Relaxed structures from a DFT study of the midpoint of the slip by 1/3[1-100] on (0001) in a random hcp Ru0.75Re0.25 alloy

They can include metastable forms and reference structures, such as a clean host or a free molecule. Learned potentials proposed many of the starting structures, and made any amorphous part.

The alloy (18 Re and 54 Ru atoms), relaxed in r2SCAN with the slip held at 50% of its length:
72
Lattice="8.1696 -4.7167 0 0 9.4335 0 0.6808 0.3931 12.9833" pbc="T T T"
Ru 5.434 -1.572 1.071
Ru 8.167 -1.554 1.082
Ru 1.366 0.775 1.082
Ru 4.075 0.788 1.068
Re 6.812 0.771 1.075
Ru 2.727 3.126 1.076
Ru 8.169 3.138 1.086
Re 5.459 3.158 1.053
Re 1.356 5.49 1.071
Ru 4.106 5.498 1.082
Ru 6.804 5.526 1.087
Ru 2.715 7.869 1.081
Re 8.162 -3.153 3.233
Ru 4.088 -0.785 3.227
Ru 6.804 -0.794 3.204
Ru 2.73 1.568 3.201
Ru 5.439 1.572 3.224
Ru 8.171 1.565 3.22
Re 1.369 3.926 3.237
Re 4.087 3.943 3.221
Ru 6.81 3.949 3.215
Ru 2.725 6.275 3.217
Ru 5.443 6.3 3.208
Ru 1.353 8.641 3.211
Ru 5.45 -1.575 5.376
Ru 8.171 -1.565 5.392
Ru 1.366 0.784 5.371
Re 4.053 0.78 5.377
Re 6.829 0.764 5.375
Ru 2.728 3.138 5.4
Ru 8.17 3.145 5.405
Re 5.458 3.175 5.362
Ru 1.348 5.484 5.359
Ru 4.105 5.507 5.392
Ru 6.795 5.508 5.378
Ru 2.717 7.874 5.384
Ru 8.171 -3.154 7.526
Re 4.089 -0.779 7.514
Ru 6.799 -0.786 7.533
Ru 2.719 1.561 7.527
Ru 5.449 1.579 7.502
Re 8.17 1.564 7.533
Ru 1.357 3.929 7.521
Ru 4.085 3.943 7.51
Ru 6.81 3.927 7.53
Ru 2.723 6.286 7.528
Ru 5.444 6.305 7.522
Re 1.358 8.658 7.531
Ru 5.418 -1.572 9.645
Ru 8.182 -1.594 9.632
Ru 4.099 0.772 9.62
Ru 6.814 0.792 9.642
Ru 2.716 3.177 9.63
Ru 5.45 3.153 9.614
Ru 1.407 5.468 9.627
Re 4.108 5.501 9.631
Ru 6.804 5.5 9.607
Ru 1.365 0.811 9.66
Re 8.104 3.154 9.702
Re 2.729 7.851 9.653
Ru 6.156 -2.777 11.937
Re 2.039 -0.41 11.932
Ru 7.482 -0.398 11.928
Re 3.409 1.943 11.911
Ru 6.12 1.979 11.944
Ru 4.745 4.296 11.94
Re 0.728 6.666 11.9
Ru 4.74 -0.375 11.958
Ru 0.669 1.998 11.988
Ru 2.022 4.321 11.966
Ru 7.498 4.389 11.965
Ru 3.418 6.67 11.97

The alloy (18 Re and 54 Ru atoms), relaxed in r2SCAN with the slip held at 50% of its length:
72
Lattice="8.1694 -4.7166 0 0 9.4332 0 -0.6808 -0.3931 12.9796" pbc="T T T"
Ru 0.693 0.4 1.227
Re 6.151 0.394 1.226
Ru 4.751 2.753 1.247
Ru 0.642 5.077 1.246
Ru 3.439 5.106 1.205
Ru 2.024 7.461 1.245
Ru 7.478 -1.977 1.289
Ru 4.806 -1.935 1.266
Re 3.387 0.409 1.258
Ru 7.496 2.744 1.271
Ru 2.017 2.772 1.267
Re 6.14 5.1 1.264
Ru 6.117 3.541 3.346
Re 2.041 5.88 3.331
Ru 7.502 -3.533 3.38
Re 3.396 -1.186 3.355
Ru 6.142 -1.171 3.367
Ru 2.032 1.173 3.359
Ru 4.779 1.167 3.364
Ru 7.485 1.191 3.39
Ru 0.67 3.539 3.368
Ru 3.406 3.54 3.355
Re 4.772 5.894 3.37
Ru 0.673 8.26 3.373
Ru 4.774 -1.966 5.514
Ru 7.487 -1.963 5.511
Ru 0.682 0.399 5.523
Re 3.402 0.406 5.497
Ru 6.127 0.383 5.512
Ru 4.757 2.746 5.518
Ru 2.038 2.759 5.482
Re 7.468 2.751 5.492
Ru 0.681 5.119 5.494
Ru 3.414 5.104 5.509
Ru 6.138 5.115 5.492
Re 2.033 7.455 5.519
Ru 6.128 3.542 7.65
Ru 2.03 5.888 7.643
Ru 7.492 -3.532 7.691
Ru 3.407 -1.178 7.658
Ru 6.132 -1.187 7.675
Ru 2.044 1.179 7.658
Re 4.761 1.172 7.685
Re 7.502 1.186 7.7
Ru 0.672 3.548 7.661
Re 3.387 3.523 7.664
Ru 4.786 5.891 7.673
Ru 0.667 8.258 7.662
Ru 4.761 -1.971 9.823
Ru 7.504 -1.96 9.81
Re 0.69 0.402 9.837
Ru 3.397 0.387 9.807
Ru 6.132 0.389 9.808
Ru 2.023 2.765 9.789
Ru 4.767 2.762 9.812
Ru 7.473 2.751 9.796
Ru 0.678 5.104 9.817
Re 3.421 5.116 9.805
Ru 6.131 5.101 9.816
Re 2.051 7.476 9.794
Ru 7.484 -3.517 11.918
Ru 6.13 -1.213 11.93
Ru 2.057 1.201 11.926
Ru 4.76 1.157 11.906
Ru 7.494 1.198 11.914
Ru 0.702 3.533 11.927
Re 3.414 3.51 11.901
Ru 6.11 3.532 11.95
Ru 2.028 5.924 11.907
Re 4.776 5.882 11.947
Ru 0.686 8.247 11.892
Re 3.379 -1.178 11.952

The alloy (18 Re and 54 Ru atoms), relaxed in r2SCAN with the slip held at 50% of its length:
72
Lattice="8.1694 -4.7166 0 0 9.4332 0 0 -0.7861 12.9801" pbc="T T T"
Re 6.829 -3.927 1.112
Ru 2.694 -1.576 1.078
Ru 8.162 -1.56 1.069
Ru 5.483 -1.53 1.084
Ru 1.364 0.772 1.064
Re 4.061 0.783 1.13
Re 6.849 0.791 1.065
Ru 2.728 3.135 1.09
Ru 5.421 3.121 1.092
Ru 1.342 5.503 1.067
Ru 4.092 5.492 1.053
Ru -0.001 7.866 1.059
Re 4.076 -1.591 3.34
Re 2.696 5.498 3.339
Ru 6.837 -1.61 3.414
Ru 0.021 0.803 3.415
Ru 2.702 0.789 3.401
Ru 5.465 0.789 3.381
Ru 1.355 3.148 3.411
Ru 4.081 3.158 3.401
Ru 6.818 3.17 3.365
Ru -0.001 5.493 3.412
Re 5.459 5.506 3.381
Ru 1.337 7.861 3.406
Ru 5.44 -2.361 5.493
Ru 1.368 0 5.518
Re 4.083 0.008 5.493
Ru 6.798 -0.01 5.513
Re 8.154 2.348 5.479
Ru 0 2.361 5.515
Ru 2.717 2.368 5.502
Ru 5.446 2.355 5.507
Ru 1.366 4.728 5.497
Ru 4.093 4.723 5.505
Ru 6.812 4.718 5.509
Re 2.723 7.071 5.503
Ru 4.09 -1.572 7.647
Ru 6.816 -1.581 7.645
Ru 0.002 0.791 7.646
Ru 2.726 0.787 7.632
Re 5.439 0.78 7.649
Re 4.069 3.132 7.649
Ru 6.804 3.147 7.625
Ru 1.354 3.154 7.63
Ru 2.709 5.5 7.633
Re 0.014 5.509 7.663
Ru 5.467 5.503 7.651
Ru 1.35 7.859 7.658
Ru 5.453 -2.359 9.805
Re 1.368 0.016 9.805
Ru 4.08 -0.002 9.81
Ru 6.81 0.001 9.807
Ru 0.017 2.36 9.806
Ru 2.702 2.372 9.815
Ru 5.45 2.363 9.802
Ru 8.146 2.36 9.795
Ru 1.357 4.704 9.815
Re 4.099 4.723 9.789
Ru 6.813 4.703 9.823
Re 2.732 7.081 9.795
Re 4.077 -1.573 11.947
Ru 6.816 -1.579 11.941
Ru 0.001 0.789 11.946
Ru 0 5.512 11.93
Ru 2.713 5.505 11.935
Ru 1.367 7.868 11.925
Ru 2.735 0.781 11.956
Ru 5.441 0.776 11.955
Ru 1.36 3.146 11.96
Re 4.086 3.127 11.957
Ru 6.789 3.144 11.959
Re 5.466 5.497 11.964

The alloy (18 Re and 54 Ru atoms), relaxed in r2SCAN with the slip held at 50% of its length:
72
Lattice="8.1694 -4.7166 0 0 9.4332 0 0.6808 -0.3931 12.9811" pbc="T T T"
Re 6.816 -3.931 1.105
Ru 2.722 -1.57 1.111
Ru 5.458 -1.567 1.12
Ru 8.171 -1.566 1.104
Ru 1.362 0.775 1.106
Re 4.075 0.791 1.113
Re 6.811 0.773 1.098
Ru 8.166 3.144 1.117
Ru 2.724 3.153 1.109
Ru 5.441 3.156 1.102
Ru 1.355 5.508 1.098
Ru 4.093 5.49 1.084
Ru 8.159 -3.138 3.195
Re 4.09 -0.764 3.231
Ru 6.841 -0.758 3.214
Ru 2.704 1.55 3.218
Ru 8.173 1.537 3.221
Ru 5.454 1.583 3.196
Ru 1.356 3.939 3.214
Ru 4.086 3.932 3.208
Ru 6.78 3.952 3.223
Re 2.709 6.252 3.205
Re 5.44 6.269 3.244
Ru 1.391 -0.774 3.253
Ru 7.513 -4.308 5.526
Ru 6.093 -1.929 5.493
Re 4.774 0.438 5.515
Ru 0.687 2.739 5.522
Ru 6.142 2.717 5.547
Ru 3.4 2.757 5.519
Ru 2.039 5.124 5.528
Ru 4.768 5.091 5.542
Re 3.386 7.436 5.524
Re 0.646 7.476 5.482
Ru 2.062 0.396 5.577
Ru 7.491 0.372 5.559
Ru 6.144 -3.535 7.637
Ru 4.762 -1.175 7.644
Ru 7.492 -1.196 7.635
Ru 0.685 1.182 7.648
Ru 3.409 1.187 7.646
Re 6.123 1.167 7.648
Ru 2.031 3.547 7.64
Re 4.757 3.518 7.63
Ru 7.486 3.548 7.64
Re 0.696 5.915 7.641
Ru 3.396 5.892 7.634
Ru 2.03 8.241 7.639
Re 3.407 -1.961 9.784
Ru 6.129 -1.965 9.77
Re 2.049 0.401 9.788
Ru 4.76 0.39 9.794
Ru 7.497 0.389 9.791
Ru 0.695 2.758 9.764
Ru 3.383 2.764 9.785
Ru 6.133 2.758 9.786
Ru 2.037 5.097 9.79
Re 4.781 5.116 9.768
Ru 7.496 5.1 9.79
Ru 0.661 7.472 9.772
Re 6.143 -3.539 11.942
Re 4.759 -1.187 11.942
Ru 7.498 -1.192 11.936
Ru 0.691 1.192 11.942
Ru 6.132 1.175 11.933
Re 4.759 3.515 11.926
Ru 0.684 5.907 11.944
Ru 3.394 5.897 11.948
Ru 2.036 8.252 11.942
Ru 3.406 1.177 11.957
Ru 2.034 3.539 11.964
Ru 7.483 3.54 11.97

The alloy (18 Re and 54 Ru atoms), relaxed in r2SCAN with the slip held at 50% of its length:
72
Lattice="8.1694 -4.7166 0 0 9.4332 0 -0.6808 0.3931 12.9784" pbc="T T T"
Re 6.827 -3.929 1.109
Ru 5.462 -1.563 1.107
Ru 1.372 0.777 1.08
Re 4.083 0.797 1.115
Re 6.817 0.767 1.1
Ru -0.001 3.158 1.114
Ru 2.721 3.157 1.108
Ru 5.434 3.152 1.103
Ru 1.355 5.502 1.111
Ru 4.09 5.485 1.094
Ru -0.01 7.86 1.11
Ru 2.705 7.857 1.098
Re 4.073 -0.793 3.242
Ru 0.011 1.587 3.233
Ru 2.716 1.575 3.225
Ru 5.459 1.561 3.243
Ru 1.364 3.929 3.241
Ru 4.082 3.927 3.243
Ru 6.799 3.927 3.229
Ru 1.341 8.644 3.241
Re 5.459 -3.149 3.263
Ru 6.819 -0.789 3.264
Ru -0.004 6.302 3.254
Re 2.727 6.292 3.266
Ru 6.855 -3.932 5.329
Ru 1.376 0.795 5.326
Re 4.082 0.807 5.347
Ru 2.721 3.142 5.343
Ru 1.356 5.504 5.34
Ru 5.441 -1.57 5.392
Ru 6.784 0.772 5.361
Ru 0.011 3.129 5.353
Ru 5.445 3.148 5.367
Ru 4.093 5.52 5.375
Re -0.012 7.853 5.372
Re 2.681 7.856 5.392
Ru 2.059 1.935 7.641
Re 3.374 4.328 7.649
Ru 6.139 4.338 7.637
Ru 4.793 -2.759 7.691
Ru 7.463 -2.739 7.683
Ru 0.682 -0.356 7.661
Ru 3.437 -0.423 7.666
Ru 6.114 -0.372 7.707
Re 4.766 1.959 7.654
Re 7.502 1.958 7.68
Ru 0.662 4.327 7.659
Ru 2.019 6.662 7.66
Re 2.046 -1.175 9.775
Ru 4.764 -1.184 9.791
Ru 7.501 -1.171 9.775
Re 0.685 1.191 9.755
Ru 3.408 1.175 9.785
Ru 6.132 1.191 9.794
Ru 2.026 3.546 9.765
Ru 4.764 3.541 9.762
Ru 7.473 3.538 9.766
Ru 0.684 5.888 9.799
Re 3.413 5.898 9.773
Ru 6.131 5.882 9.791
Re 4.783 -2.76 11.936
Ru 7.498 -2.739 11.912
Re 3.393 -0.392 11.927
Ru 6.136 -0.404 11.912
Ru 2.048 1.967 11.92
Ru 4.768 1.964 11.917
Ru 7.493 1.975 11.917
Ru 0.675 4.324 11.921
Re 3.402 4.296 11.905
Ru 6.116 4.325 11.927
Ru 2.032 6.682 11.938
Ru 0.675 9.037 11.894

The alloy (18 Re and 54 Ru atoms), relaxed in r2SCAN with the slip held at 50% of its length:
72
Lattice="8.1694 -4.7166 0 0 9.4332 0 0 0.7861 12.9818" pbc="T T T"
Ru 5.464 -1.564 1.081
Ru 8.168 -1.565 1.074
Ru 1.366 0.773 1.054
Re 4.083 0.799 1.103
Re 6.817 0.765 1.061
Ru 8.163 3.149 1.087
Ru 2.717 3.158 1.079
Ru 5.433 3.151 1.077
Ru 1.357 5.504 1.079
Ru 4.089 5.488 1.064
Re 6.827 5.509 1.09
Ru 2.708 7.854 1.087
Re 4.08 -0.79 3.216
Ru 2.708 1.572 3.237
Ru 5.455 1.568 3.243
Ru 8.165 1.58 3.246
Ru 1.355 3.931 3.237
Ru 4.085 3.922 3.243
Ru 6.802 3.929 3.217
Re 2.717 6.282 3.237
Re 5.457 6.283 3.239
Ru 6.826 -0.783 3.255
Ru 0.013 1.58 3.254
Ru 1.352 8.656 3.252
Ru 5.461 -1.576 5.377
Ru 8.165 -1.565 5.382
Ru 1.369 0.791 5.387
Re 4.084 0.795 5.384
Ru 6.8 0.787 5.396
Ru 2.741 3.149 5.379
Ru 5.428 3.149 5.401
Re 8.16 3.137 5.381
Ru 1.355 5.509 5.379
Ru 4.091 5.502 5.361
Ru 6.815 5.502 5.361
Re 2.701 7.846 5.408
Ru 8.146 -3.134 7.489
Ru 4.108 -0.79 7.479
Ru 6.801 -0.776 7.498
Ru 2.753 1.595 7.496
Ru 1.344 3.917 7.45
Re 4.059 3.943 7.528
Ru 6.835 3.92 7.457
Re 0.034 6.279 7.528
Ru 2.676 6.255 7.493
Ru 5.492 6.279 7.483
Ru 1.337 8.645 7.513
Re 5.425 1.59 7.551
Re 4.096 6.305 9.748
Ru 6.808 -3.158 9.826
Re 2.752 -0.788 9.767
Ru 5.444 -0.778 9.815
Re 1.366 1.566 9.763
Ru 4.075 1.575 9.838
Ru 6.817 1.564 9.82
Ru 0.034 3.917 9.797
Ru 2.682 3.943 9.815
Ru 5.467 3.931 9.782
Ru 8.132 3.94 9.821
Ru 1.353 6.304 9.848
Re 5.447 -2.372 11.9
Ru 1.366 0.003 11.906
Re 4.066 -0.001 11.913
Ru 6.823 -0.005 11.916
Ru 0.011 2.362 11.919
Ru 2.71 2.353 11.923
Ru 5.457 2.356 11.936
Ru 1.362 4.718 11.919
Re 4.085 4.691 11.913
Ru 6.789 4.725 11.92
Ru 0.002 7.09 11.94
Ru 2.733 7.074 11.918

The alloy (18 Re and 54 Ru atoms), relaxed in r2SCAN with the slip held at 50% of its length:
72
Lattice="8.1694 -4.7166 0 0 9.4332 0 0.6808 0.3931 12.9806" pbc="T T T"
Ru 5.457 -1.569 1.055
Ru 8.166 -1.555 1.075
Ru 1.371 0.776 1.063
Re 4.08 0.793 1.073
Re 6.82 0.763 1.064
Ru 2.721 3.146 1.098
Ru 8.155 3.147 1.079
Ru 5.437 3.156 1.079
Ru 1.361 5.506 1.083
Ru 4.097 5.486 1.075
Re 6.818 5.505 1.055
Ru 2.711 7.866 1.096
Ru 8.176 -3.136 3.203
Re 4.085 -0.792 3.216
Ru 6.823 -0.793 3.216
Ru 2.708 1.575 3.22
Ru 5.46 1.567 3.22
Ru 8.167 1.579 3.218
Ru 1.356 3.935 3.215
Ru 4.085 3.921 3.223
Ru 6.802 3.934 3.207
Re 2.721 6.28 3.216
Re 5.453 6.284 3.228
Ru 1.346 8.658 3.218
Ru 5.454 -1.578 5.389
Ru 8.173 -1.563 5.389
Ru 1.363 0.791 5.386
Re 4.078 0.799 5.352
Ru 6.811 0.773 5.383
Ru 5.441 3.145 5.392
Re 8.15 3.141 5.377
Ru 2.717 3.157 5.388
Ru 1.358 5.508 5.378
Ru 4.096 5.5 5.381
Ru 6.814 5.503 5.367
Re 2.715 7.85 5.379
Ru 8.174 -3.142 7.509
Ru 4.088 -0.788 7.5
Ru 6.812 -0.79 7.518
Ru 2.723 1.577 7.512
Re 5.434 1.564 7.533
Re 8.176 1.583 7.544
Ru 1.355 3.938 7.53
Re 4.072 3.923 7.535
Ru 6.809 3.928 7.509
Ru 2.721 6.281 7.529
Ru 5.459 6.285 7.515
Ru 1.356 8.649 7.521
Ru 5.44 -1.573 9.641
Ru 8.183 -1.591 9.605
Re 1.346 0.815 9.642
Ru 4.058 0.778 9.614
Ru 6.789 0.809 9.629
Ru 5.472 3.135 9.646
Ru 8.18 3.142 9.632
Ru 2.685 3.152 9.642
Ru 1.379 5.493 9.65
Ru 6.831 5.496 9.613
Re 2.741 7.857 9.634
Re 4.093 5.523 9.661
Re 6.136 -2.786 11.913
Ru 2.025 -0.398 11.915
Re 4.748 -0.366 11.925
Ru 7.479 -0.419 11.904
Re 4.752 4.273 11.918
Ru 7.46 4.334 11.945
Ru 6.147 1.948 11.967
Ru 0.695 1.991 11.953
Ru 3.434 1.967 11.959
Ru 2.057 4.354 11.974
Ru 0.694 6.672 11.953
Ru 3.393 6.708 11.982
